Relaxed structures from a DFT study of these cases:
- a 2-atom Al cluster on Ta(110)
- a single Al adatom on Ta(110)
- a 3-atom Al cluster on Ta(110)
- a 4-atom Al cluster on Ta(110)
- a 5-atom Al cluster on Ta(110)
- a 6-atom Al cluster on Ta(110)

They can include metastable forms and reference structures, such as a clean host or a free molecule. Learned potentials proposed many of the starting structures, and made any amorphous part.

A slab (Al6Ta96), relaxed in PBEsol with the first 48 atoms held:
102
Lattice="11.3674 -8.038 0 7.5783 10.7173 0 0 0 25.4016" pbc="T T F"
Ta 7.579 -5.358 1.992
Ta 10.42 -5.358 1.992
Ta 3.789 -2.68 1.992
Ta 6.631 -2.68 1.992
Ta 9.473 -2.68 1.992
Ta 12.314 -2.68 1.992
Ta 0 0 1.992
Ta 2.842 0 1.992
Ta 5.684 0 1.992
Ta 8.526 0 1.992
Ta 11.367 0 1.992
Ta 14.209 0 1.992
Ta 1.895 2.68 1.992
Ta 4.737 2.68 1.992
Ta 7.579 2.68 1.992
Ta 10.42 2.68 1.992
Ta 13.262 2.68 1.992
Ta 16.104 2.68 1.992
Ta 3.789 5.358 1.992
Ta 6.631 5.358 1.992
Ta 9.473 5.358 1.992
Ta 12.314 5.358 1.992
Ta 5.684 8.038 1.992
Ta 8.526 8.038 1.992
Ta 9.473 -6.698 4.312
Ta 5.684 -4.019 4.312
Ta 8.526 -4.019 4.312
Ta 11.367 -4.019 4.312
Ta 1.895 -1.34 4.312
Ta 4.737 -1.34 4.312
Ta 7.579 -1.34 4.312
Ta 10.42 -1.34 4.312
Ta 13.262 -1.34 4.312
Ta 0.947 1.34 4.312
Ta 3.789 1.34 4.312
Ta 6.631 1.34 4.312
Ta 9.473 1.34 4.312
Ta 12.314 1.34 4.312
Ta 15.156 1.34 4.312
Ta 2.842 4.019 4.312
Ta 5.684 4.019 4.312
Ta 8.526 4.019 4.312
Ta 11.367 4.019 4.312
Ta 14.209 4.019 4.312
Ta 4.737 6.698 4.312
Ta 7.579 6.698 4.312
Ta 10.42 6.698 4.312
Ta 6.631 9.378 4.312
Ta 10.418 -5.355 6.603
Ta 13.25 -5.352 6.61
Ta 3.804 -2.673 6.581
Ta 6.645 -2.687 6.594
Ta 9.49 -2.677 6.623
Ta 2.828 -0.006 6.581
Ta 5.686 -0.022 6.6
Ta 8.543 -0.022 6.623
Ta 17.034 0.022 6.623
Ta 7.569 2.647 6.608
Ta 4.718 2.653 6.597
Ta 16.087 2.677 6.623
Ta 18.932 2.687 6.594
Ta 6.641 5.392 6.608
Ta 9.492 5.385 6.598
Ta 12.326 5.352 6.61
Ta 15.159 5.355 6.603
Ta 8.523 8.06 6.601
Ta 12.322 -2.663 6.657
Ta 15.148 -2.671 6.655
Ta 11.38 -0.004 6.664
Ta 14.196 0.004 6.664
Ta 10.429 2.672 6.655
Ta 13.254 2.663 6.657
Ta 5.709 4.001 8.737
Ta 8.501 4.037 8.739
Ta 9.47 -6.674 8.841
Ta 12.274 -6.704 8.845
Ta 5.724 -4.014 8.845
Ta 8.528 -4.043 8.841
Ta 4.742 -1.357 8.842
Ta 7.618 -1.395 8.837
Ta 1.888 -1.322 8.843
Ta 17.959 1.395 8.837
Ta 11.336 -4.019 8.856
Ta 13.374 -1.401 8.94
Ta 10.466 -1.35 8.883
Ta 3.721 1.236 8.851
Ta 6.518 1.243 8.913
Ta 9.356 1.26 8.92
Ta 15.111 1.35 8.884
Ta 12.203 1.402 8.941
Ta 2.815 3.889 8.929
Ta 14.241 4.019 8.856
Ta 11.395 4.149 8.931
Ta 4.854 6.777 8.92
Ta 7.691 6.793 8.915
Ta 10.488 6.804 8.851
Al 4.835 2.676 10.921
Al 10.275 2.779 10.942
Al 3.934 5.256 10.944
Al 9.377 5.363 10.92
Al 7.586 2.709 10.966
Al 6.622 5.327 10.967

A slab (Al6Ta96), relaxed in RPBE with the first 48 atoms held:
102
Lattice="11.5673 -8.1793 0 7.7115 10.9058 0 0 0 25.8483" pbc="T T F"
Ta 7.712 -5.453 2.027
Ta 10.603 -5.452 2.027
Ta 3.856 -2.727 2.027
Ta 6.748 -2.727 2.027
Ta 9.64 -2.727 2.027
Ta 12.531 -2.727 2.027
Ta 0 0 2.027
Ta 2.892 0 2.027
Ta 5.784 0 2.027
Ta 8.676 0 2.027
Ta 11.567 0 2.027
Ta 14.459 0 2.027
Ta 1.928 2.727 2.027
Ta 4.82 2.727 2.027
Ta 7.712 2.727 2.027
Ta 10.603 2.727 2.027
Ta 13.495 2.727 2.027
Ta 16.387 2.727 2.027
Ta 3.856 5.452 2.027
Ta 6.748 5.452 2.027
Ta 9.64 5.452 2.027
Ta 12.531 5.452 2.027
Ta 5.784 8.179 2.027
Ta 8.676 8.179 2.027
Ta 9.64 -6.816 4.388
Ta 5.784 -4.09 4.388
Ta 8.676 -4.09 4.388
Ta 11.567 -4.09 4.388
Ta 1.928 -1.363 4.388
Ta 4.82 -1.363 4.388
Ta 7.712 -1.363 4.388
Ta 10.603 -1.363 4.388
Ta 13.495 -1.363 4.388
Ta 0.964 1.363 4.388
Ta 3.856 1.363 4.388
Ta 6.748 1.363 4.388
Ta 9.64 1.363 4.388
Ta 12.531 1.363 4.388
Ta 15.423 1.363 4.388
Ta 2.892 4.09 4.388
Ta 5.784 4.09 4.388
Ta 8.676 4.09 4.388
Ta 11.567 4.09 4.388
Ta 14.459 4.09 4.388
Ta 4.82 6.816 4.388
Ta 7.712 6.816 4.388
Ta 10.603 6.816 4.388
Ta 6.748 9.542 4.388
Ta 11.563 -8.173 6.734
Ta 7.718 -5.455 6.734
Ta 10.622 -5.427 6.703
Ta 6.75 -2.732 6.721
Ta 9.631 -2.718 6.729
Ta 12.517 -2.747 6.688
Ta 2.886 0 6.721
Ta 5.781 -0.004 6.724
Ta 8.662 0.002 6.725
Ta 11.523 -0.016 6.707
Ta 14.44 -0.028 6.727
Ta 1.939 2.721 6.729
Ta 4.827 2.714 6.725
Ta 7.718 2.735 6.743
Ta 3.855 5.406 6.707
Ta 9.648 5.465 6.747
Ta 11.566 8.177 6.744
Ta 13.498 2.739 6.75
Ta 16.374 2.708 6.787
Ta 10.601 2.75 6.76
Ta 6.771 5.459 6.76
Ta 12.539 5.461 6.752
Ta 5.794 8.186 6.75
Ta 8.681 8.189 6.752
Ta 9.721 -6.701 9.014
Ta 5.79 -4.052 9
Ta 8.678 -4.078 9
Ta 11.603 -4.04 8.993
Ta 13.418 -1.472 9.003
Ta 4.826 -1.355 8.992
Ta 7.712 -1.39 8.99
Ta 1.962 -1.345 9
Ta 6.734 1.344 8.991
Ta 0.974 1.37 9
Ta 3.83 1.355 8.99
Ta 9.545 1.388 9.007
Ta 12.358 1.381 8.978
Ta 5.838 4.009 9.006
Ta 8.702 4.126 9.008
Ta 4.894 6.658 8.978
Ta 10.596 6.806 9.016
Ta 10.566 -1.306 9.057
Ta 15.242 1.108 9.108
Ta 18.325 1.448 9.077
Ta 2.958 4.073 9.057
Ta 11.633 4.134 9.056
Ta 14.536 4.127 9.078
Ta 7.732 6.893 9.056
Al 17.224 0.031 11.145
Al 13.566 2.617 11.145
Al 16.369 2.701 11.059
Al 15.016 -1.487 11.263
Al 12.872 0.029 11.263
Al 15.097 0.901 12.568

A slab (Al6Ta96), relaxed in PBEsol with the first 48 atoms held:
102
Lattice="11.3674 -8.038 0 7.5783 10.7173 0 0 0 25.4016" pbc="T T F"
Ta 7.579 -5.358 1.992
Ta 10.42 -5.358 1.992
Ta 3.789 -2.68 1.992
Ta 6.631 -2.68 1.992
Ta 9.473 -2.68 1.992
Ta 12.314 -2.68 1.992
Ta 0 0 1.992
Ta 2.842 0 1.992
Ta 5.684 0 1.992
Ta 8.526 0 1.992
Ta 11.367 0 1.992
Ta 14.209 0 1.992
Ta 1.895 2.68 1.992
Ta 4.737 2.68 1.992
Ta 7.579 2.68 1.992
Ta 10.42 2.68 1.992
Ta 13.262 2.68 1.992
Ta 16.104 2.68 1.992
Ta 3.789 5.358 1.992
Ta 6.631 5.358 1.992
Ta 9.473 5.358 1.992
Ta 12.314 5.358 1.992
Ta 5.684 8.038 1.992
Ta 8.526 8.038 1.992
Ta 9.473 -6.698 4.312
Ta 5.684 -4.019 4.312
Ta 8.526 -4.019 4.312
Ta 11.367 -4.019 4.312
Ta 1.895 -1.34 4.312
Ta 4.737 -1.34 4.312
Ta 7.579 -1.34 4.312
Ta 10.42 -1.34 4.312
Ta 13.262 -1.34 4.312
Ta 0.947 1.34 4.312
Ta 3.789 1.34 4.312
Ta 6.631 1.34 4.312
Ta 9.473 1.34 4.312
Ta 12.314 1.34 4.312
Ta 15.156 1.34 4.312
Ta 2.842 4.019 4.312
Ta 5.684 4.019 4.312
Ta 8.526 4.019 4.312
Ta 11.367 4.019 4.312
Ta 14.209 4.019 4.312
Ta 4.737 6.698 4.312
Ta 7.579 6.698 4.312
Ta 10.42 6.698 4.312
Ta 6.631 9.378 4.312
Ta 11.364 -8.035 6.612
Ta 7.582 -5.36 6.612
Ta 10.435 -5.337 6.58
Ta 3.789 -2.68 6.626
Ta 6.633 -2.683 6.604
Ta 9.463 -2.673 6.609
Ta 12.299 -2.701 6.57
Ta 2.838 0 6.604
Ta 5.683 -0.001 6.609
Ta 8.515 0.004 6.608
Ta 11.327 -0.015 6.588
Ta 14.191 -0.025 6.609
Ta 1.904 2.672 6.609
Ta 4.744 2.671 6.608
Ta 7.585 2.688 6.621
Ta 10.417 2.705 6.637
Ta 13.264 2.695 6.63
Ta 3.789 5.316 6.588
Ta 6.656 5.364 6.637
Ta 9.48 5.369 6.63
Ta 12.319 5.367 6.634
Ta 5.698 8.045 6.63
Ta 8.532 8.045 6.634
Ta 16.09 2.66 6.665
Ta 5.688 -3.977 8.85
Ta 11.397 -3.977 8.841
Ta 13.183 -1.452 8.837
Ta 7.583 -1.362 8.84
Ta 1.933 -1.322 8.85
Ta 4.745 -1.328 8.847
Ta 3.766 1.337 8.84
Ta 6.625 1.332 8.843
Ta 12.145 1.367 8.812
Ta 4.819 6.547 8.812
Ta 9.551 -6.588 8.852
Ta 8.528 -4.009 8.85
Ta 10.383 -1.292 8.905
Ta 0.956 1.346 8.85
Ta 9.389 1.362 8.865
Ta 18.017 1.42 8.921
Ta 5.733 3.947 8.865
Ta 2.9 4 8.905
Ta 8.545 4.047 8.857
Ta 11.422 4.066 8.908
Ta 14.279 4.063 8.921
Ta 10.414 6.69 8.868
Ta 7.605 6.766 8.908
Ta 14.983 1.094 8.956
Al 16.09 2.66 10.88
Al 16.942 0.011 10.958
Al 13.309 2.58 10.958
Al 14.747 -1.518 11.061
Al 12.599 0.001 11.062
Al 14.811 0.851 12.318
